Relaxed crystal structures

KBaY(BO3)2 (R3m), relaxed in r2SCAN:
{"group": "R3m", "cell": {"a": 5.437, "c": 17.707}, "sites": [["K", "3a", 0, 0, 0], ["Ba", "3a", 0, 0, 0.4289], ["Y", "3a", 0, 0, 0.2218], ["B", "3a", 0, 0, 0.634], ["B", "3a", 0, 0, 0.8092], ["O", "9b", 0.1465, 0.8535, 0.8087], ["O", "9b", 0.1865, 0.8135, 0.3001]]}

KBaLu(BO3)2 (R3m), relaxed in r2SCAN:
{"group": "R3m", "cell": {"a": 5.402, "c": 17.469}, "sites": [["K", "3a", 0, 0, 0], ["Ba", "3a", 0, 0, 0.4314], ["Lu", "3a", 0, 0, 0.223], ["B", "3a", 0, 0, 0.6334], ["B", "3a", 0, 0, 0.8121], ["O", "9b", 0.1474, 0.8526, 0.8114], ["O", "9b", 0.1856, 0.8144, 0.2996]]}

Ba2Cd(BO3)2 (C2/m), relaxed in r2SCAN:
{"group": "C2/m", "cell": {"a": 9.377, "b": 5.538, "c": 6.646, "beta": 120.18}, "sites": [["Cd", "2a", 0, 0, 0], ["Ba", "4i", 0.7669, 0, 0.3256], ["B", "4i", 0.4028, 0, 0.2457], ["O", "4i", 0.2691, 0, 0.2821], ["O", "8j", 0.4687, 0.2168, 0.2285]]}

KBaLu3O6 (C2), relaxed in r2SCAN:
{"group": "C2", "cell": {"a": 5.815, "b": 10.061, "c": 6.518, "beta": 107.13}, "sites": [["Lu", "2a", 0, 0.1667, 0], ["Lu", "2a", 0, 0.5005, 0], ["Lu", "2a", 0, 0.8384, 0], ["K", "2b", 0, 0.3347, 0.5], ["Ba", "2b", 0, 0.6695, 0.5], ["O", "4c", 0.2354, 0.0044, 0.1824], ["O", "4c", 0.2268, 0.3296, 0.1827], ["O", "4c", 0.2189, 0.6717, 0.184]]}

Ba2Be2HfO6 (R-3m), relaxed in r2SCAN:
{"group": "R-3m", "cell": {"a": 5.545, "c": 16.551}, "sites": [["Hf", "3a", 0, 0, 0], ["Ba", "6c", 0, 0, 0.2226], ["Be", "6c", 0, 0, 0.4131], ["O", "18h", 0.1729, 0.3458, 0.0763]]}

Ba2LuBeO3(BO3) (R3m), relaxed in r2SCAN:
{"group": "R3m", "cell": {"a": 5.545, "c": 17.056}, "sites": [["Lu", "3a", 0, 0, 0], ["Ba", "3a", 0, 0, 0.7707], ["Ba", "3a", 0, 0, 0.2118], ["Be", "3a", 0, 0, 0.4124], ["B", "3a", 0, 0, 0.5825], ["O", "9b", 0.1739, 0.3478, 0.0774], ["O", "9b", 0.8112, 0.6224, 0.9173]]}

Ba2Be2HfO6 (C2/m), relaxed in r2SCAN:
{"group": "C2/m", "cell": {"a": 9.625, "b": 5.522, "c": 6.34, "beta": 119.27}, "sites": [["Hf", "2a", 0, 0, 0], ["Ba", "4i", 0.7817, 0, 0.3283], ["Be", "4i", 0.4207, 0, 0.2373], ["O", "4i", 0.2483, 0, 0.1929], ["O", "8j", 0.504, 0.2408, 0.243]]}

BaLaLuBe2O6 (Cm), relaxed in r2SCAN:
{"group": "Cm", "cell": {"a": 9.55, "b": 5.507, "c": 6.338, "beta": 120.12}, "sites": [["Lu", "2a", 0, 0, 0], ["Ba", "2a", 0.7874, 0, 0.3077], ["La", "2a", 0.2155, 0, 0.6812], ["Be", "2a", 0.4493, 0, 0.2505], ["Be", "2a", 0.5571, 0, 0.7456], ["O", "2a", 0.2614, 0, 0.1017], ["O", "2a", 0.7374, 0, 0.8313], ["O", "4b", 0.5436, 0.2446, 0.3026], ["O", "4b", 0.4585, 0.2306, 0.7216]]}

Ba2CaLu2O6 (I4/mmm), relaxed in r2SCAN:
{"group": "I4/mmm", "cell": {"a": 4.209, "c": 20.612}, "sites": [["Ca", "2a", 0, 0, 0], ["Ba", "4e", 0, 0, 0.1804], ["Lu", "4e", 0, 0, 0.5928], ["O", "8g", 0, 0.5, 0.0727], ["O", "4e", 0, 0, 0.6945]]}

Ba2LuBeO3(BO3) (Cm), relaxed in r2SCAN:
{"group": "Cm", "cell": {"a": 9.659, "b": 5.511, "c": 6.516, "beta": 119.13}, "sites": [["Lu", "2a", 0, 0, 0], ["Ba", "2a", 0.7776, 0, 0.3026], ["Ba", "2a", 0.2046, 0, 0.6577], ["Be", "2a", 0.4258, 0, 0.2284], ["B", "2a", 0.5648, 0, 0.7489], ["O", "2a", 0.249, 0, 0.1534], ["O", "2a", 0.7222, 0, 0.8017], ["O", "4b", 0.5139, 0.2395, 0.2516], ["O", "4b", 0.4858, 0.2173, 0.7293]]}
